Relaxed surfaces of Mg2PtZn (Fm-3m)

Miller indices refer to the conventional cell with roughly a = 6.3 Å. A slab's termination, or an adsorbate's site, needn't be the most stable one. Unless it was free, the lattice is the bulk crystal's, which may come from another functional.

A (100) slab (12 Mg, 6 Pt and 6 Zn atoms), relaxed in RPBE:
24
Lattice="4.5958 0 0 0 9.1915 0 0 0 24.0691" pbc="T T F"
Mg 2.483 0.138 7.39
Mg 0.185 6.903 7.401
Zn 0.185 2.357 7.606
Zn 2.483 4.823 7.622
Pt 0.185 0.045 8.737
Pt 0.185 4.623 8.804
Mg 2.483 0.003 10.391
Mg 0.185 2.289 10.425
Mg 2.483 4.607 10.41
Mg 0.185 6.949 10.38
Pt 2.483 2.311 12.037
Zn 0.185 4.643 11.978
Pt 2.483 6.907 12.037
Zn 0.185 9.17 12.096
Mg 0.185 2.333 13.65
Mg 2.483 0.015 13.664
Mg 2.483 4.618 13.684
Mg 0.185 6.864 13.694
Pt 0.185 4.577 15.338
Pt 0.185 9.19 15.271
Zn 0.185 2.264 16.468
Zn 2.483 8.99 16.452
Mg 2.483 4.484 16.684
Mg 0.185 6.91 16.674

A (100) slab with H added as an adsorbate (1 H, 24 Mg, 12 Pt and 12 Zn atoms), relaxed in RPBE with the first 28 atoms held:
49
Lattice="9.1915 0 0 0 9.1915 0 0 0 24.0691" pbc="T T F"
Mg 2.483 0.138 6.14
Mg 7.079 0.138 6.14
Mg 0.185 6.903 6.151
Mg 4.781 6.903 6.151
Zn 0.185 2.357 6.356
Zn 4.781 2.357 6.356
Zn 2.483 4.823 6.372
Zn 7.079 4.823 6.372
Pt 0.185 0.045 7.487
Pt 4.781 0.045 7.487
Pt 0.185 4.623 7.554
Pt 4.781 4.623 7.554
Mg 2.483 0.003 9.141
Mg 7.079 0.003 9.141
Mg 0.185 6.949 9.13
Mg 4.781 6.949 9.13
Mg 0.185 2.289 9.175
Mg 4.781 2.289 9.175
Mg 2.483 4.607 9.16
Mg 7.079 4.607 9.16
Zn 0.185 4.643 10.728
Zn 4.781 4.643 10.728
Pt 2.483 2.311 10.787
Pt 7.079 2.311 10.787
Pt 2.483 6.907 10.787
Pt 7.079 6.907 10.787
Zn 0.185 9.17 10.846
Zn 4.781 9.17 10.846
Mg 7.079 0.089 12.449
Mg 0.2 2.319 12.395
Mg 4.767 2.319 12.395
Mg 7.079 4.549 12.402
Mg 2.483 4.657 12.446
Mg 2.483 9.135 12.448
Mg 0.106 6.876 12.453
Mg 4.86 6.876 12.453
Pt 0.189 4.593 13.999
Pt 4.778 4.593 13.999
Pt 0.192 9.19 13.988
Pt 4.774 9.19 13.988
Zn 7.079 8.301 15.042
Zn 2.483 0.465 15.19
Zn 0.438 2.305 15.181
Zn 4.529 2.305 15.181
Mg 7.079 5.137 15.297
Mg 0.704 6.939 15.362
Mg 4.262 6.939 15.362
Mg 2.483 4.412 15.451
H 2.483 6.369 16.237

A (100) slab with H added as an adsorbate (1 H, 24 Mg, 12 Pt and 12 Zn atoms), relaxed in RPBE with the first 28 atoms held:
49
Lattice="9.1915 0 0 0 9.1915 0 0 0 24.0691" pbc="T T F"
Mg 2.483 0.138 6.14
Mg 7.079 0.138 6.14
Mg 0.185 6.903 6.151
Mg 4.781 6.903 6.151
Zn 0.185 2.357 6.356
Zn 4.781 2.357 6.356
Zn 2.483 4.823 6.372
Zn 7.079 4.823 6.372
Pt 0.185 0.045 7.487
Pt 4.781 0.045 7.487
Pt 0.185 4.623 7.554
Pt 4.781 4.623 7.554
Mg 2.483 0.003 9.141
Mg 7.079 0.003 9.141
Mg 0.185 6.949 9.13
Mg 4.781 6.949 9.13
Mg 0.185 2.289 9.175
Mg 4.781 2.289 9.175
Mg 2.483 4.607 9.16
Mg 7.079 4.607 9.16
Zn 0.185 4.643 10.728
Zn 4.781 4.643 10.728
Pt 2.483 2.311 10.787
Pt 7.079 2.311 10.787
Pt 2.483 6.907 10.787
Pt 7.079 6.907 10.787
Zn 0.185 9.17 10.846
Zn 4.781 9.17 10.846
Mg 2.483 0.038 12.438
Mg 7.079 0.005 12.438
Mg 0.181 2.341 12.431
Mg 4.785 2.341 12.431
Mg 2.483 4.595 12.468
Mg 7.079 4.609 12.466
Mg 0.17 6.865 12.475
H 2.484 6.861 12.481
Mg 4.797 6.865 12.476
Pt 0.179 0.018 14.042
Pt 4.788 0.018 14.042
Pt 0.171 4.578 14.134
Pt 4.796 4.578 14.135
Zn 7.079 0.061 15.242
Zn 2.483 8.907 15.204
Zn 0.057 2.268 15.262
Zn 4.91 2.268 15.262
Mg 2.483 4.513 15.467
Mg 7.079 4.487 15.5
Mg 0.143 6.93 15.453
Mg 4.824 6.931 15.453

A (100) slab (24 Mg, 12 Pt and 12 Zn atoms), relaxed in RPBE with the first 28 atoms held:
48
Lattice="9.1915 0 0 0 9.1915 0 0 0 24.0691" pbc="T T F"
Mg 2.483 0.138 6.14
Mg 7.079 0.138 6.14
Mg 0.185 6.903 6.151
Mg 4.781 6.903 6.151
Zn 0.185 2.357 6.356
Zn 4.781 2.357 6.356
Zn 2.483 4.823 6.372
Zn 7.079 4.823 6.372
Pt 0.185 0.045 7.487
Pt 4.781 0.045 7.487
Pt 0.185 4.623 7.554
Pt 4.781 4.623 7.554
Mg 2.483 0.003 9.141
Mg 7.079 0.003 9.141
Mg 0.185 6.949 9.13
Mg 4.781 6.949 9.13
Mg 0.185 2.289 9.175
Mg 4.781 2.289 9.175
Mg 2.483 4.607 9.16
Mg 7.079 4.607 9.16
Zn 0.185 4.643 10.728
Zn 4.781 4.643 10.728
Pt 2.483 2.311 10.787
Pt 7.079 2.311 10.787
Pt 2.483 6.907 10.787
Pt 7.079 6.907 10.787
Zn 0.185 9.17 10.846
Zn 4.781 9.17 10.846
Mg 7.079 0.069 12.422
Mg 0.188 2.344 12.41
Mg 4.778 2.344 12.41
Mg 7.079 4.574 12.437
Mg 2.483 9.179 12.431
Mg 2.483 4.639 12.459
Mg 0.136 6.865 12.456
Mg 4.831 6.865 12.456
Pt 0.183 0.003 13.963
Pt 4.783 0.003 13.963
Pt 0.202 4.599 14.073
Pt 4.765 4.599 14.073
Zn 7.079 8.359 15.047
Zn 2.483 0.177 15.231
Zn 0.528 2.261 15.189
Zn 4.438 2.261 15.189
Mg 7.079 5.108 15.367
Mg 0.607 6.963 15.416
Mg 4.359 6.963 15.416
Mg 2.483 4.417 15.505

A (100) slab with CO added as an adsorbate (1 C, 24 Mg, 1 O, 12 Pt and 12 Zn atoms), relaxed in RPBE with the first 28 atoms held:
50
Lattice="9.1915 0 0 0 9.1915 0 0 0 24.0691" pbc="T T F"
Mg 2.483 0.138 6.14
Mg 7.079 0.138 6.14
Mg 0.185 6.903 6.151
Mg 4.781 6.903 6.151
Zn 0.185 2.357 6.356
Zn 4.781 2.357 6.356
Zn 2.483 4.823 6.372
Zn 7.079 4.823 6.372
Pt 0.185 0.045 7.487
Pt 4.781 0.045 7.487
Pt 0.185 4.623 7.554
Pt 4.781 4.623 7.554
Mg 2.483 0.003 9.141
Mg 7.079 0.003 9.141
Mg 0.185 6.949 9.13
Mg 4.781 6.949 9.13
Mg 0.185 2.289 9.175
Mg 4.781 2.289 9.175
Mg 2.483 4.607 9.16
Mg 7.079 4.607 9.16
Zn 0.185 4.643 10.728
Zn 4.781 4.643 10.728
Pt 2.483 2.311 10.787
Pt 7.079 2.311 10.787
Pt 2.483 6.907 10.787
Pt 7.079 6.907 10.787
Zn 0.185 9.17 10.846
Zn 4.781 9.17 10.846
Mg 2.482 0.027 12.416
Mg 7.081 0.03 12.416
Mg 0.186 2.33 12.401
Mg 4.78 2.333 12.401
Mg 2.484 4.613 12.432
Mg 7.079 4.611 12.431
Mg 0.184 6.863 12.477
Mg 4.783 6.86 12.454
Pt 0.186 9.186 13.985
Pt 4.782 9.183 13.994
Pt 0.186 4.583 14.062
Pt 4.781 4.572 14.073
Zn 0.195 2.262 15.193
Zn 4.784 2.253 15.206
Zn 2.481 8.843 15.182
Zn 7.083 8.798 15.174
Mg 2.481 4.541 15.435
Mg 7.082 4.569 15.435
Mg 4.763 6.906 15.449
Mg 0.197 6.919 15.513
C 0.298 6.955 17.794
O 0.356 6.95 18.944

A (100) slab with CO added as an adsorbate (1 C, 24 Mg, 1 O, 12 Pt and 12 Zn atoms), relaxed in RPBE with the first 28 atoms held:
50
Lattice="9.1915 0 0 0 9.1915 0 0 0 24.0691" pbc="T T F"
Mg 2.483 0.138 6.14
Mg 7.079 0.138 6.14
Mg 0.185 6.903 6.151
Mg 4.781 6.903 6.151
Zn 0.185 2.357 6.356
Zn 4.781 2.357 6.356
Zn 2.483 4.823 6.372
Zn 7.079 4.823 6.372
Pt 0.185 0.045 7.487
Pt 4.781 0.045 7.487
Pt 0.185 4.623 7.554
Pt 4.781 4.623 7.554
Mg 2.483 0.003 9.141
Mg 7.079 0.003 9.141
Mg 0.185 6.949 9.13
Mg 4.781 6.949 9.13
Mg 0.185 2.289 9.175
Mg 4.781 2.289 9.175
Mg 2.483 4.607 9.16
Mg 7.079 4.607 9.16
Zn 0.185 4.643 10.728
Zn 4.781 4.643 10.728
Pt 2.483 2.311 10.787
Pt 7.079 2.311 10.787
Pt 2.483 6.907 10.787
Pt 7.079 6.907 10.787
Zn 0.185 9.17 10.846
Zn 4.781 9.17 10.846
Mg 7.08 0.09 12.424
Mg 0.198 2.342 12.394
Mg 4.768 2.342 12.394
Mg 7.079 4.551 12.427
Mg 0.115 6.86 12.441
Mg 4.852 6.86 12.441
Mg 2.483 4.656 12.454
Mg 2.483 9.161 12.489
Pt 0.185 9.188 13.932
Pt 4.782 9.188 13.93
Pt 0.199 4.595 14.052
Pt 4.768 4.594 14.052
Zn 7.079 8.334 15.019
Zn 4.525 2.249 15.166
Zn 0.444 2.25 15.167
Zn 2.484 0.096 15.336
Mg 7.079 5.188 15.321
Mg 0.683 6.956 15.369
Mg 4.285 6.955 15.368
Mg 2.484 4.323 15.47
C 2.5 0.639 17.347
O 2.516 0.741 18.5

A (100) slab (24 Mg, 12 Pt and 12 Zn atoms), relaxed in RPBE with the first 28 atoms held:
48
Lattice="9.1915 0 0 0 9.1915 0 0 0 24.0691" pbc="T T F"
Mg 2.483 0.138 6.14
Mg 7.079 0.138 6.14
Mg 0.185 6.903 6.151
Mg 4.781 6.903 6.151
Zn 0.185 2.357 6.356
Zn 4.781 2.357 6.356
Zn 2.483 4.823 6.372
Zn 7.079 4.823 6.372
Pt 0.185 0.045 7.487
Pt 4.781 0.045 7.487
Pt 0.185 4.623 7.554
Pt 4.781 4.623 7.554
Mg 2.483 0.003 9.141
Mg 7.079 0.003 9.141
Mg 0.185 6.949 9.13
Mg 4.781 6.949 9.13
Mg 0.185 2.289 9.175
Mg 4.781 2.289 9.175
Mg 2.483 4.607 9.16
Mg 7.079 4.607 9.16
Zn 0.185 4.643 10.728
Zn 4.781 4.643 10.728
Pt 2.483 2.311 10.787
Pt 7.079 2.311 10.787
Pt 2.483 6.907 10.787
Pt 7.079 6.907 10.787
Zn 0.185 9.17 10.846
Zn 4.781 9.17 10.846
Mg 2.483 0.017 12.427
Mg 7.079 0.022 12.426
Mg 0.186 2.338 12.413
Mg 4.78 2.335 12.413
Mg 2.482 4.619 12.447
Mg 7.08 4.615 12.446
Mg 0.182 6.863 12.455
Mg 4.784 6.863 12.457
Pt 0.185 0.003 14.015
Pt 4.781 0.001 14.012
Pt 0.187 4.578 14.102
Pt 4.78 4.579 14.098
Zn 0.198 2.26 15.234
Zn 4.769 2.259 15.228
Zn 7.078 8.916 15.205
Zn 2.484 8.97 15.213
Mg 0.208 6.92 15.445
Mg 2.484 4.512 15.463
Mg 7.078 4.539 15.46
Mg 4.76 6.921 15.453
